Relaxed structures: amorphous SiO2/HfO2 with an oxide layer of 50% Ba and 50% Gd

Each slab has the added oxide between SiO2 below and HfO2 above. Learned potentials melted, quenched and relaxed it. DFT then relaxed only its middle, for up to 12 steps.

A slab (Ba4Gd4Hf24O106Si24), relaxed in r2SCAN:
162
Lattice="10.5 0 0 0 10.5 0 0 0 30" pbc="T T F"
O 6.786 10.088 5.498
O 1.712 0.873 5.626
O 9.535 0.22 5.703
O 4.285 0.281 5.691
O 4.627 8.132 5.757
O 3.583 2.873 6.05
O 4.343 5.45 6.005
O 7.779 2.079 6.057
O 2.183 6.984 6.072
Si 5.308 9.598 6.108
Si 8.001 0.454 6.236
Si 3.167 1.306 6.259
Si 0.483 0.132 6.438
O 9.868 6.897 6.382
Si 3.774 6.914 6.469
O 8.024 4.979 6.649
O 0.832 9.074 6.711
Si 4.42 4.039 6.832
Si 0.841 7.464 6.86
Si 7.532 3.424 6.981
O 5.934 3.531 7.039
Si 8.569 6.41 7.271
O 7.524 7.674 7.513
O 5.565 9.463 7.705
O 7.997 10.326 7.765
O 0.487 0.898 7.884
O 3.092 1.121 7.864
O 3.866 6.94 8.113
O 8.294 2.97 8.332
O 3.903 4.361 8.347
Si 7.041 9.083 8.267
O 1.005 6.893 8.384
Si 1.804 0.98 8.829
O 9.058 6.115 8.782
Si 3.947 5.738 9.22
O 1.942 2.503 9.594
Si 10.336 6.726 9.555
Si 8.07 3.13 9.944
O 7.167 8.978 9.876
O 2.012 10.395 9.95
O 5.273 6.21 9.996
O 7.162 4.465 10.075
O 2.789 5.23 10.246
O 9.685 8.12 10.157
Ba 4.622 0.326 10.395
O 7.221 1.908 10.616
O 9.536 3.312 10.588
Si 2.489 3.636 10.669
O 0.18 5.743 10.74
Si 6.474 5.639 10.904
Si 8.232 8.227 10.929
O 3.989 3.117 11.193
O 7.525 6.808 11.27
Si 10.316 4.387 11.6
O 1.294 3.687 11.77
Ba 0.145 0.587 11.904
O 6.065 0.196 12.307
Si 7.005 1.5 12.299
O 5.861 5.077 12.287
O 8.508 9.009 12.293
Si 4.811 3.736 12.551
O 8.449 1.479 12.927
O 5.991 2.688 12.886
O 9.422 4.669 12.853
O 3.681 4.274 13.468
O 0.149 8.949 13.744
O 1.211 1.322 13.913
Si 9.028 8.699 13.869
Gd 7.709 5.275 14.136
O 2.115 7.238 14.151
O 8.648 7.237 14.382
Si 1.329 8.421 14.846
O 2.338 9.72 15.04
O 8.46 9.742 14.951
Si 2.177 0.852 15.099
Gd 3.228 5.657 15.088
O 3.694 1.46 15.179
Ba 5.582 10.048 15.21
O 7.935 3.53 15.283
O 4.923 6.965 15.401
Ba 9.406 1.641 15.472
O 4.842 4.015 15.941
O 6.982 5.588 16.336
O 0.64 8.055 16.264
O 1.613 1.483 16.511
O 6.716 1.433 16.573
O 2.188 4.417 16.632
Si 5.949 6.806 16.631
Hf 3.483 2.826 16.739
O 6.702 8.263 16.712
Hf 6.628 3.487 16.776
Gd 9.013 8.488 16.888
O 5.041 2.595 18.094
O 5.366 6.722 18.169
O 10.402 9.691 18.324
O 7.709 2.903 18.445
O 8.184 7.149 18.422
O 2.677 6.569 18.465
O 5.289 9.966 18.462
O 7.852 9.972 18.48
O 2.665 2.958 18.621
Hf 1.528 4.769 18.597
O 2.552 9.796 18.6
Hf 6.507 1.12 18.702
Gd 1.254 1.154 18.771
O 0.031 3.424 18.844
O 0.183 6.266 18.853
Hf 1.341 8.16 18.925
Hf 6.495 8.346 18.9
Hf 8.977 2.925 20.013
Hf 4.013 6.41 20.016
Hf 4.056 2.962 20.108
O 5.001 4.696 20.089
Hf 9.115 6.615 20.071
Hf 3.913 9.98 20.069
Hf 9.189 9.966 20.073
O 5.121 1.241 20.239
O 10.17 1.187 20.218
O 5.051 8.174 20.301
O 10.363 8.279 20.369
O 7.723 1.209 20.454
O 2.438 4.789 20.454
O 8.302 4.784 20.491
O 2.544 8.184 20.548
O 2.622 1.179 20.55
O 7.769 8.285 20.568
O 3.728 2.989 22.176
O 8.979 2.985 22.172
O 3.729 6.488 22.174
O 8.978 6.484 22.172
O 3.728 9.986 22.175
O 8.978 9.984 22.173
O 1.2 2.985 22.371
O 6.451 2.984 22.369
O 1.201 6.487 22.369
O 6.449 6.484 22.368
O 1.2 9.987 22.37
O 6.449 9.985 22.368
Hf 2.313 1.236 22.659
Hf 7.563 1.235 22.654
Hf 2.313 4.738 22.659
Hf 7.564 4.735 22.655
Hf 2.314 8.237 22.657
Hf 7.563 8.236 22.655
Hf 4.978 2.985 23.76
Hf 10.226 2.984 23.758
Hf 4.977 6.484 23.758
Hf 10.226 6.484 23.758
Hf 4.977 9.984 23.759
Hf 10.227 9.984 23.759
O 3.679 1.238 24.133
O 8.929 1.238 24.13
O 3.679 4.742 24.134
O 8.929 4.737 24.131
O 3.68 8.238 24.134
O 8.929 8.236 24.13
O 0.871 1.234 24.182
O 6.122 1.235 24.181
O 0.87 4.735 24.18
O 6.122 4.734 24.18
O 0.871 8.235 24.182
O 6.122 8.234 24.178

A slab (Ba4Gd4Hf24O106Si24), relaxed in r2SCAN:
162
Lattice="10.5 0 0 0 10.5 0 0 0 29" pbc="T T F"
O 10.209 9.089 5.106
O 7.659 10.104 5.096
O 9.969 1.146 5.193
O 5.818 1.536 5.21
O 5.078 9.391 5.171
O 4.571 6.675 5.287
O 2.568 8.235 5.306
O 1.618 2.688 5.456
Si 9.177 10.267 5.626
Si 6.171 0 5.672
O 4.926 4.071 5.657
O 2.42 5.132 5.697
O 7.561 3.459 5.845
Si 4.148 8.184 5.76
Si 1.2 8.951 5.82
O 1.77 10.483 5.832
Si 0.911 1.338 5.962
Si 6.017 2.934 6.05
Si 4.015 5.354 6.075
Si 1.333 4.062 6.291
O 10.188 4.301 6.297
Si 8.727 3.839 6.935
O 0.701 8.116 7.124
O 6.209 0.022 7.302
O 9.097 10.41 7.266
O 4.386 8.223 7.383
O 0.667 1.459 7.562
O 5.759 2.565 7.621
O 4.184 5.686 7.684
O 1.819 3.884 7.812
O 8.077 5.046 7.796
O 8.884 2.545 7.908
Si 9.695 1.157 8.152
Si 5.887 1.155 8.412
Si 4.749 7.035 8.443
O 6.361 6.863 8.653
Si 0.97 7.788 8.659
O 1.739 6.385 8.816
Si 7.95 6.251 8.894
O 4.397 0.846 8.991
O 9.286 7.206 8.976
Si 2.087 4.776 9.169
O 6.946 1.066 9.578
O 9.557 0.966 9.749
O 3.548 4.25 9.7
O 1.131 8.928 9.697
O 4.125 7.503 9.845
O 7.814 5.553 10.401
Si 3.986 0.672 10.54
O 1.156 4.574 10.494
Si 8.175 1.32 10.599
O 2.402 0.395 10.783
O 8.037 2.909 10.995
Si 4.179 3.723 11.107
O 4.808 9.875 11.105
O 4.282 2.104 11.247
Si 1.637 9.49 11.173
O 5.692 4.257 11.307
Si 4.322 8.279 11.3
Si 7.344 4.341 11.385
O 8.078 0.347 11.838
O 2.756 8.479 11.763
Ba 8.055 8.208 12.016
Si 1.526 4.671 12.105
O 0.429 9.804 12.124
O 3.166 4.37 12.223
O 5.305 7.502 12.253
O 1.31 6.181 12.7
O 0.652 3.563 12.873
O 7.71 4.658 12.919
Gd 0.598 1.229 13.252
Ba 6.869 1.459 13.841
O 9.766 7.434 13.881
Ba 5.24 5.541 14.048
O 4.754 2.869 14.124
Si 0.761 6.841 14.144
O 9.289 1.945 14.151
O 2.539 1.147 14.347
Gd 9.352 4.181 14.462
O 6.937 8.73 14.577
Si 3.835 1.932 15.027
O 0.614 5.463 15.028
O 1.644 7.856 15.062
O 0.074 10.396 15.207
O 4.74 0.609 15.513
O 3.252 5.598 15.629
Gd 8.97 8.652 15.657
O 0.36 3.047 15.816
Hf 5.773 9.447 15.951
Gd 2.091 9.984 16.001
O 8.193 3.196 16.103
O 7.938 0.191 16.201
Hf 9.708 1.479 16.248
Hf 1.889 4.223 16.159
O 3.219 2.746 16.295
O 4.067 8.477 16.304
O 8.445 6.827 16.593
Hf 2.845 6.976 17.003
O 1.064 1.034 17.417
O 1.503 5.383 17.71
O 6.509 9.041 17.696
O 1.663 8.494 17.78
O 6.386 1.726 17.91
O 6.551 5.008 17.873
Hf 7.727 3.294 18.012
O 9.024 1.696 18.212
Hf 7.74 0.055 18.325
O 9.345 9.348 18.306
O 4.067 6.434 18.443
Hf 8.011 6.434 18.421
O 9.13 4.663 18.651
O 3.639 0.847 18.938
Hf 1.81 1.556 19.126
O 4.117 3.52 19.379
Hf 5.255 5.144 19.441
O 9.649 6.963 19.43
Hf 0.388 8.594 19.377
Ba 4.413 8.829 19.399
Hf 5.244 1.891 19.538
Hf 0.422 5.255 19.477
O 1.282 3.417 19.848
O 6.594 6.778 19.893
O 6.573 0.122 19.967
O 6.678 3.442 19.95
O 1.538 6.934 20.005
O 1.338 10.34 19.983
O 0.168 1.687 21.597
O 5.419 1.689 21.601
O 0.173 5.19 21.599
O 5.422 5.187 21.6
O 0.171 8.691 21.6
O 5.421 8.69 21.601
O 2.696 1.689 21.799
O 7.947 1.688 21.796
O 2.7 5.187 21.797
O 7.949 5.188 21.794
O 2.699 8.689 21.797
O 7.948 8.688 21.804
Hf 1.586 3.438 22.084
Hf 6.835 3.438 22.083
Hf 1.588 6.938 22.083
Hf 6.837 6.938 22.085
Hf 1.586 10.437 22.082
Hf 6.836 10.438 22.086
Hf 4.171 1.688 23.188
Hf 9.423 1.687 23.184
Hf 4.174 5.186 23.187
Hf 9.422 5.187 23.185
Hf 4.173 8.688 23.186
Hf 9.426 8.687 23.188
O 0.218 3.438 23.554
O 3.027 3.438 23.612
O 5.469 3.437 23.557
O 8.277 3.438 23.607
O 0.22 6.939 23.556
O 3.029 6.939 23.609
O 5.47 6.936 23.558
O 8.279 6.935 23.611
O 0.221 10.439 23.557
O 3.028 10.438 23.61
O 5.469 10.44 23.559
O 8.28 10.44 23.612

A slab (Ba4Gd4Hf24O106Si24), relaxed in r2SCAN:
162
Lattice="10.5 0 0 0 10.5 0 0 0 30" pbc="T T F"
O 7.376 3.233 5.228
O 6.539 0.26 5.636
Si 7.037 1.801 6.013
O 9.09 5.178 6.128
O 6.461 5.6 6.182
Si 7.638 4.477 6.269
O 8.537 1.467 6.541
O 4.227 7.091 6.642
O 10.352 9.984 6.598
O 6.605 8.215 6.701
O 0.634 2.072 6.821
O 5.668 2.308 6.753
O 10.481 7.232 6.856
Si 6.073 9.755 6.853
Si 5.798 6.813 7.011
O 4.453 9.65 6.99
Si 9.944 0.983 7.128
O 2.06 8.692 7.123
O 3.15 3.108 7.218
O 0.946 4.693 7.23
Si 10.15 5.696 7.254
Si 0.469 8.68 7.374
Si 3.575 8.362 7.46
Si 1.544 3.213 7.559
O 7.687 3.846 7.767
Si 4.573 2.698 7.879
O 6.627 10.364 8.269
O 5.784 6.479 8.619
O 9.738 0.863 8.728
O 9.519 5.755 8.747
O 4.537 1.378 8.835
O 5.279 3.87 8.794
O 3.736 7.984 9.049
O 0.088 8.867 8.956
O 1.504 2.949 9.147
Si 6.876 3.673 9.152
Si 5.978 0.838 9.4
O 7.03 2.104 9.498
Si 5.051 7.256 9.834
Si 10.024 10.176 9.786
Si 8.796 5.745 10.14
O 7.599 4.63 10.237
O 8.162 7.175 10.365
O 6.02 8.461 10.438
Si 0.793 2.224 10.514
O 8.638 9.719 10.541
O 0.669 0.547 10.618
O 4.883 6.057 10.91
O 5.812 0.601 11.003
O 9.798 2.759 10.989
Si 7.58 8.515 10.989
O 10.027 5.598 11.162
O 1.729 2.667 11.758
O 5.331 3.237 11.778
Si 4.806 4.843 12.044
Si 6.019 1.78 12.146
O 3.203 4.732 12.185
O 7.601 2.054 12.466
Si 9.073 2.769 12.472
O 7.617 8.428 12.601
Si 9.964 5.489 12.761
Si 2.07 3.826 12.858
O 8.843 4.322 13.021
O 0.876 4.897 13.269
O 5.492 5.335 13.386
O 9.686 6.929 13.417
O 5.499 1.019 13.49
O 9.891 1.991 13.606
Si 8.712 8.205 13.826
O 2.432 3.146 14.243
O 9.454 9.573 14.175
O 4.839 8.757 14.391
Si 5.236 10.31 14.653
Ba 1.495 0.86 14.775
Gd 5.838 6.762 14.971
Gd 8.498 0.966 15.079
O 7.849 7.639 15.083
O 3.983 0.451 15.445
O 6.659 10.253 15.488
Ba 4.465 3.117 15.853
Ba 0.981 4.55 16.316
O 6.134 5.064 16.259
O 9.444 2.488 16.591
O 9.363 10.408 16.831
O 2.234 2.192 16.961
O 6.492 2.174 16.993
Ba 3.487 8.928 16.979
Gd 7.749 8.863 17.008
Gd 7.828 4.099 17.066
O 9.364 5.864 17.141
O 2.367 6.633 17.241
O 5.834 7.701 17.402
Hf 9.552 1.335 18.252
O 1.128 0.021 18.617
O 7.437 0.02 18.704
O 4.313 2.892 18.683
O 4.31 0.305 18.808
Hf 2.507 1.707 18.799
Hf 6.035 1.68 18.838
O 8.058 2.58 18.95
O 0.544 2.446 19.013
O 0.752 5.135 18.971
O 7.613 5.258 18.989
Hf 9.52 6.356 19.024
O 4.272 5.721 19.052
Hf 6.06 6.644 19.139
Hf 2.284 6.532 19.169
O 8.12 7.895 19.159
O 0.47 7.706 19.533
O 2.923 8.393 19.742
O 5.817 8.295 20.271
Hf 0.939 9.515 20.277
Hf 4.285 4.144 20.403
Hf 7.613 9.489 20.391
O 2.554 2.965 20.479
O 6.027 2.963 20.492
Hf 0.682 3.826 20.549
Hf 4.295 9.672 20.48
Hf 7.853 3.889 20.578
O 9.537 10.253 20.61
O 2.527 0.204 20.932
O 6.052 0.274 20.911
O 9.452 5.452 20.875
O 2.521 5.461 20.951
O 6.001 5.499 20.956
O 9.504 2.901 21.063
O 0.771 4.305 22.566
O 4.265 4.306 22.565
O 7.768 4.31 22.56
O 0.765 9.556 22.563
O 4.274 9.557 22.561
O 7.764 9.558 22.563
O 7.768 1.586 22.747
O 0.767 1.581 22.763
O 4.27 1.581 22.756
O 0.77 6.831 22.758
O 4.268 6.833 22.754
O 7.767 6.833 22.756
Hf 2.517 0.468 23.046
Hf 6.02 0.466 23.045
Hf 9.515 0.468 23.047
Hf 6.017 5.718 23.045
Hf 9.518 5.719 23.046
Hf 2.519 5.716 23.05
Hf 4.27 3.05 24.147
Hf 7.768 3.052 24.142
Hf 0.768 8.302 24.146
Hf 4.269 8.302 24.145
Hf 7.767 8.303 24.147
Hf 0.768 3.054 24.15
O 2.517 4.344 24.524
O 6.016 4.343 24.516
O 9.516 4.346 24.517
O 2.518 9.595 24.515
O 6.017 9.594 24.521
O 9.513 9.595 24.518
O 2.519 1.903 24.573
O 6.022 1.901 24.57
O 9.513 1.904 24.573
O 2.52 7.154 24.574
O 6.016 7.152 24.573
O 9.518 7.154 24.572

A slab (Ba4Gd4Hf24O106Si24), relaxed in r2SCAN:
162
Lattice="10.5 0 0 0 10.5 0 0 0 29" pbc="T T F"
O 6.931 1.698 5.003
O 6.355 4.455 5.233
O 7.755 9.486 5.227
O 8.863 3.273 5.352
O 6.727 7.056 5.502
Si 7.271 3.165 5.647
O 9.401 7.14 5.59
Si 6.895 0.259 5.805
O 0.881 2.665 5.84
O 5.298 10.439 5.807
O 4.234 6.1 5.917
Si 8.002 7.991 5.889
Si 5.842 5.8 6.048
O 1.516 6.285 6.056
O 3.029 1.208 6.425
O 3.01 3.944 6.447
Si 10.006 3.238 6.489
Si 2.876 5.554 6.641
Si 10.464 6.344 6.596
Si 2.219 2.569 6.759
O 10.113 4.796 6.935
Si 4.367 0.51 7.01
O 7.133 3.147 7.26
O 7.339 0.576 7.363
O 8.03 8.326 7.474
O 6.109 5.636 7.635
O 9.803 2.257 7.808
O 5.075 1.674 7.913
O 10.271 7.116 8.02
O 4.183 9.731 7.973
Si 6.678 1.872 8.13
O 2.779 5.827 8.241
O 1.797 2.549 8.339
Si 8.895 7.682 8.678
Si 6.04 6.398 9.048
O 5.697 7.959 8.952
Si 0.389 2.2 9.071
Si 4.411 8.888 9.314
O 7.664 6.442 9.572
O 7.079 1.958 9.667
Si 3.242 6.236 9.697
O 0.317 0.827 9.816
O 3.218 7.856 9.755
O 4.814 5.725 9.91
O 9.125 8.623 9.911
O 0.319 3.504 10.062
O 9.923 5.876 10.457
O 2.158 5.483 10.639
O 4.701 9.821 10.582
O 7.786 4.179 10.791
Si 0.621 4.848 10.869
Si 8.389 5.668 11.008
Si 7.571 2.593 11.088
Gd 9.657 10.282 11.323
O 8.795 1.829 11.735
O 6.301 2.421 12.132
Si 4.268 9.871 12.149
O 3.094 0.463 12.311
O 0.572 4.697 12.448
Ba 3.377 3.737 12.528
O 8.241 6.18 12.483
O 3.893 8.428 12.743
O 0.795 9.742 12.75
O 4.864 5.878 12.882
O 5.534 10.487 12.951
O 1.131 1.913 13.14
O 8.499 9.217 13.059
Si 1.749 0.436 13.288
Si 6.137 1.416 13.409
Si 3.912 6.98 13.554
Ba 0.053 7.298 13.553
O 2.42 6.366 13.778
Gd 10.227 3.387 14.026
O 7.434 0.92 14.243
O 5.14 2.251 14.339
Si 7.938 9.809 14.412
O 2.29 0.22 14.829
Ba 6.757 5.99 14.824
O 2.938 3.275 15.12
O 4.368 7.221 15.105
O 8.385 3.318 15.259
O 6.924 8.935 15.348
O 0.435 4.908 15.626
O 9.04 10.16 15.573
Si 4.502 3.002 15.656
O 0.153 2.103 15.85
O 5.05 4.463 15.872
Gd 2.861 5.657 16.019
Hf 2.046 1.722 16.246
Hf 8.647 1.682 16.332
Ba 4.215 9.39 16.424
O 4.281 1.915 16.838
O 1.72 7.192 17.235
O 6.898 0.996 17.264
Hf 7.764 9.4 17.346
Hf 10.43 4.175 17.41
O 2.045 0.374 17.662
O 1.842 3.201 17.662
O 9.392 0.147 17.806
O 6.083 8.351 17.832
O 4.012 6.1 17.945
O 9.027 7.949 17.861
O 9.255 2.618 18.018
Gd 0.517 9.03 17.975
O 8.949 5.27 18.122
Hf 5.783 1.804 18.836
O 5.775 3.769 18.769
O 1.043 5.115 18.951
Hf 2.425 6.783 19.14
O 2.529 8.805 19.077
O 4.673 10.447 19.106
Hf 5.253 5.536 19.431
Hf 9.101 6.647 19.413
O 7.541 9.884 19.416
Hf 9.315 1.119 19.529
Hf 2.474 0.171 19.643
Hf 2.149 3.536 19.629
Hf 5.841 8.932 19.675
O 0.481 10.344 19.781
O 3.628 2.073 19.911
O 0.392 7.436 19.932
O 7.427 1.958 20.017
O 7.205 7.106 20.012
O 0.512 2.376 20.082
O 3.565 4.853 20.065
O 4.285 7.428 20.097
O 2.182 0.776 21.672
O 5.684 0.777 21.671
O 9.18 0.771 21.669
O 2.176 6.025 21.669
O 5.683 6.027 21.667
O 9.185 6.02 21.667
O 2.183 3.302 21.86
O 5.682 3.303 21.858
O 9.182 3.296 21.863
O 9.183 8.548 21.86
O 2.182 8.552 21.861
O 5.681 8.553 21.858
Hf 7.431 7.435 22.148
Hf 0.432 2.183 22.152
Hf 3.932 2.186 22.153
Hf 7.431 2.183 22.154
Hf 0.431 7.431 22.154
Hf 3.93 7.437 22.15
Hf 5.682 4.77 23.249
Hf 2.181 4.769 23.251
Hf 9.182 4.768 23.252
Hf 2.182 10.018 23.253
Hf 5.683 10.02 23.252
Hf 9.182 10.017 23.252
O 0.43 0.808 23.624
O 3.932 0.811 23.623
O 7.432 0.81 23.628
O 0.429 6.059 23.628
O 3.93 6.061 23.619
O 7.431 6.062 23.62
O 0.433 3.618 23.678
O 3.932 3.62 23.678
O 7.429 3.621 23.678
O 0.432 8.868 23.68
O 3.933 8.869 23.68
O 7.431 8.869 23.675

A slab (Ba4Gd4Hf24O106Si24), relaxed in r2SCAN:
162
Lattice="10.5 0 0 0 10.5 0 0 0 30" pbc="T T F"
O 0.493 5.216 5.405
O 2.573 7.153 5.593
O 10.473 7.84 5.848
O 10.097 2.412 6.008
Si 1.056 6.641 6.03
O 5.292 7.533 6.112
O 3.752 9.564 6.145
O 7.954 8.522 6.258
Si 0.107 3.94 6.397
Si 3.743 7.962 6.445
O 7.368 5.939 6.472
O 5.491 1.182 6.611
Si 6.806 7.455 6.728
O 10.063 10.273 6.735
Si 9.496 8.738 6.8
O 2.925 1.389 6.883
Si 4.159 0.345 7.037
O 8.011 1.134 7.145
Si 9.605 1.288 7.116
O 1.523 3.655 7.101
O 6.892 3.44 7.265
O 9.396 4.462 7.334
Si 6.64 1.864 7.542
Si 7.82 4.749 7.498
O 1.114 6.364 7.622
Si 2.595 2.684 7.774
O 3.295 7.754 8.009
O 3.906 3.559 8.093
O 6.683 7.696 8.34
O 9.544 8.254 8.361
O 10.08 1.79 8.61
O 5.128 5.672 8.561
O 4.412 10.347 8.573
Si 2.109 6.927 8.754
O 7.615 5.301 9.016
O 6.284 1.548 9.107
O 2.072 2.208 9.21
Si 4.027 4.717 9.214
Si 6.416 6.373 9.224
O 2.651 5.577 9.473
Si 5.448 0.298 9.737
O 1.313 7.9 9.718
Si 10.388 8.712 9.687
O 0.179 10.264 9.774
Si 0.666 1.378 9.933
O 6.33 9.562 10.312
O 4.473 4.286 10.711
Ba 10.204 4.601 10.679
O 6.221 6.854 10.739
O 9.543 8.087 10.902
O 4.617 0.852 10.975
O 1.843 0.812 11.117
O 10.374 2.186 11.148
Si 6.039 8.372 11.395
Si 3.267 1.114 11.772
O 4.472 8.486 11.849
O 0.859 6.632 12.175
Si 4.053 4.098 12.306
O 3.446 2.598 12.355
Si 9.943 7.514 12.392
O 8.967 6.22 12.586
O 2.955 5.225 12.749
O 6.945 8.319 12.682
O 3.071 10.443 12.92
Gd 0.584 0.69 13.234
Si 3.701 8.953 13.208
O 5.339 4.192 13.283
Si 1.922 6.335 13.403
O 10.145 8.782 13.38
Gd 7.072 5.849 13.571
O 2.63 7.816 13.576
O 1.599 2.422 14.17
O 7.204 0.939 14.473
O 4.626 9.177 14.495
O 1.19 5.961 14.767
Gd 6.862 9.11 14.755
O 9.769 1.294 14.883
O 7.599 4.282 14.948
Gd 6.11 2.759 15.055
O 7.191 7.088 15.246
O 2.007 0.165 15.355
O 4.079 1.644 15.43
Si 2.415 1.763 15.395
Si 8.399 0.937 15.616
Ba 10.287 3.844 15.843
Ba 0.377 8.461 15.987
O 8.482 9.97 16.341
Hf 4.016 10.149 16.351
O 7.872 2.055 16.669
O 5.892 9.718 16.679
O 2.029 2.522 16.771
O 2.837 8.753 17.062
Ba 7.277 5.85 17.479
O 8.82 7.854 18.048
O 3.735 0.472 18.233
Hf 7.395 9.324 18.176
O 5.959 3.678 18.259
O 8.785 3.988 18.317
O 0.875 4.159 18.439
O 6.103 7.861 18.432
O 0.908 7.565 18.488
O 1.172 0.54 18.651
O 6.62 0.65 18.7
Hf 7.498 2.48 18.676
Hf 2.27 2.413 18.798
O 3.368 4.364 18.898
Hf 2.014 5.845 18.893
Hf 2.375 9.264 18.952
O 3.362 7.228 19.288
O 8.946 9.712 19.665
Hf 9.865 7.763 19.796
Hf 5.048 0.578 20.005
O 9.032 2.176 20
Hf 4.989 3.968 20.012
Hf 9.994 4.146 19.953
Hf 10.286 0.605 20.122
O 3.796 2.216 20.111
O 9.122 5.958 20.058
Hf 5.101 7.716 20.104
O 3.816 9.462 20.286
O 5.831 5.805 20.432
O 1.03 2.423 20.461
O 6.309 2.423 20.514
O 0.916 9.271 20.511
O 6.305 9.365 20.542
O 1.135 5.712 20.56
O 5.055 0.6 22.163
O 10.306 0.598 22.159
O 5.055 4.104 22.165
O 10.307 4.099 22.155
O 5.054 7.6 22.166
O 10.304 7.598 22.156
O 7.585 0.597 22.349
O 2.335 0.597 22.363
O 2.336 4.096 22.359
O 7.585 4.097 22.351
O 2.335 7.599 22.361
O 7.582 7.595 22.357
Hf 1.222 2.346 22.644
Hf 6.47 2.346 22.64
Hf 1.223 5.847 22.641
Hf 6.468 5.844 22.648
Hf 1.221 9.346 22.644
Hf 6.47 9.347 22.643
Hf 9.056 0.595 23.741
Hf 9.058 4.094 23.74
Hf 9.059 7.593 23.742
Hf 3.809 0.597 23.751
Hf 3.808 4.097 23.752
Hf 3.808 7.597 23.753
O 10.353 2.349 24.115
O 5.105 2.35 24.117
O 5.105 5.848 24.127
O 10.354 5.844 24.112
O 5.107 9.349 24.121
O 10.354 9.343 24.115
O 2.662 2.347 24.176
O 7.912 2.344 24.164
O 2.662 5.848 24.172
O 7.912 5.843 24.17
O 2.663 9.347 24.175
O 7.913 9.348 24.165

A slab (Ba4Gd4Hf24O106Si24), relaxed in r2SCAN:
162
Lattice="10.5 0 0 0 10.5 0 0 0 29" pbc="T T F"
O 1.396 0.926 5.041
O 4.021 1.155 5.083
O 2.792 8.955 5.088
O 6.609 2.054 5.236
O 0.823 3.657 5.346
Si 2.76 0.124 5.501
O 9.337 1.757 5.488
O 4.261 6.503 5.538
O 4.731 3.863 5.611
Si 0.438 2.083 5.731
Si 5.057 2.26 5.769
O 1.676 6.366 5.935
Si 2.963 7.455 5.918
O 9.622 5.495 6.147
Si 7.914 2.068 6.241
Si 0.707 5.04 6.285
Si 5.08 5.308 6.336
O 6.716 5.609 6.349
O 8.079 3.522 6.945
Si 8.201 5.135 6.918
O 2.84 0.066 7.12
O 0.707 1.94 7.313
O 7.493 1.018 7.432
O 5.08 1.998 7.382
O 3.342 8.028 7.396
O 5.368 9.921 7.695
O 1.086 4.467 7.797
O 4.499 5.243 7.865
Si 3.788 9.513 7.889
Si 6.01 0.874 8.111
O 8.447 5.785 8.375
Si 0.792 3.009 8.516
O 5.83 7.349 9.047
Si 5.291 5.802 9.217
O 2.101 2.813 9.441
O 3.146 9.362 9.405
O 10.021 2.689 9.488
O 0.438 9.498 9.479
O 8.057 9.051 9.559
O 5.919 1.119 9.704
O 6.625 4.904 9.675
Si 8.044 5.728 9.916
O 1.351 7.203 10.195
Si 6.737 8.203 10.186
Si 1.808 8.843 10.207
Si 9.493 9.427 10.257
O 4.252 5.696 10.483
O 9.55 5.596 10.588
O 7.493 6.912 10.886
O 9.385 0.393 10.977
O 3.505 1.35 11.028
Si 5.096 1.708 10.955
Si 9.839 1.994 10.969
Si 2.307 2.447 10.992
O 5.191 3.321 10.994
Si 0.072 6.774 11.12
O 5.847 8.973 11.214
O 9.78 8.22 11.365
O 0.903 1.891 11.608
Si 4.269 4.51 11.614
O 2.787 3.788 11.817
O 2.031 9.174 11.767
O 8.868 2.81 11.885
O 5.718 1.291 12.385
O 0.589 6.118 12.53
Ba 4.282 8.078 12.876
O 4.781 5.073 13.02
Ba 0.465 10.178 13.515
Ba 7.665 3.929 13.563
Si 5.149 1.238 13.891
O 9.746 7.64 14.046
Si 0.211 6.308 14.088
O 3.673 1.657 14.391
O 5.416 10.23 14.434
O 6.23 2.102 14.813
O 9.734 5.234 14.842
O 1.58 6.399 14.937
O 8.409 9.536 14.92
O 9.09 1.514 15.099
Ba 3.423 4.282 15.058
Si 8.617 7.986 15.188
O 2.326 9.14 15.341
O 7.245 7.187 15.444
Hf 7.314 0.53 15.6
O 4.458 6.991 15.828
Gd 3.812 10.491 16.17
Hf 2.513 7.454 16.473
O 9.485 7.643 16.548
O 1.136 2.874 16.706
Hf 9.262 5.5 16.85
O 6.027 9.816 16.797
Hf 9.799 1.987 16.878
O 8.621 3.656 16.908
Hf 5.901 7.852 17.003
O 7.97 1.026 17.394
O 2.722 5.607 17.481
O 3.818 8.623 17.549
O 0.161 0.205 17.748
O 7.591 5.821 17.927
O 1.05 7.936 17.994
O 0.226 5.288 18.12
Hf 9.763 8.883 18.229
O 3.82 0.557 18.331
Hf 1.821 3.875 18.291
O 7.73 8.552 18.383
O 3.871 3.545 18.464
O 9.736 2.399 19.019
O 5.558 7.389 18.971
Gd 7.69 3.624 19.105
Gd 7.248 0.189 19.306
Gd 4.131 5.709 19.389
O 6.076 2.118 19.489
Hf 3.733 9.144 19.465
Hf 4.111 1.93 19.649
O 2.005 2.313 19.615
Hf 0.891 6.609 19.644
Hf 0.502 0.994 19.665
Hf 7.586 6.739 19.703
O 9.574 7.514 19.704
O 2.703 7.474 19.874
O 9.38 10.172 20.017
O 2.024 4.949 20.104
O 6.085 5.017 20.118
O 2.123 10.153 20.149
O 8.914 5.087 20.171
O 5.433 9.941 20.188
O 0.458 0.987 21.744
O 3.968 0.987 21.746
O 7.458 0.987 21.747
O 0.463 6.238 21.744
O 3.966 6.235 21.745
O 7.46 6.237 21.745
O 0.463 3.707 21.933
O 3.965 3.705 21.935
O 7.467 3.707 21.937
O 0.459 8.958 21.947
O 3.962 8.957 21.944
O 7.457 8.956 21.946
Hf 2.214 4.821 22.222
Hf 5.715 4.823 22.222
Hf 9.214 4.821 22.223
Hf 2.21 10.069 22.228
Hf 5.71 10.073 22.233
Hf 9.207 10.07 22.23
Hf 0.461 2.234 23.327
Hf 3.962 2.235 23.329
Hf 7.463 2.235 23.331
Hf 0.459 7.48 23.334
Hf 3.961 7.481 23.333
Hf 7.457 7.481 23.334
O 2.211 0.935 23.7
O 5.711 0.939 23.71
O 9.208 0.935 23.703
O 2.211 3.377 23.747
O 5.713 3.381 23.748
O 2.21 6.181 23.7
O 5.712 6.184 23.704
O 9.211 6.184 23.702
O 9.215 3.379 23.753
O 2.21 8.624 23.756
O 5.708 8.628 23.762
O 9.206 8.625 23.758
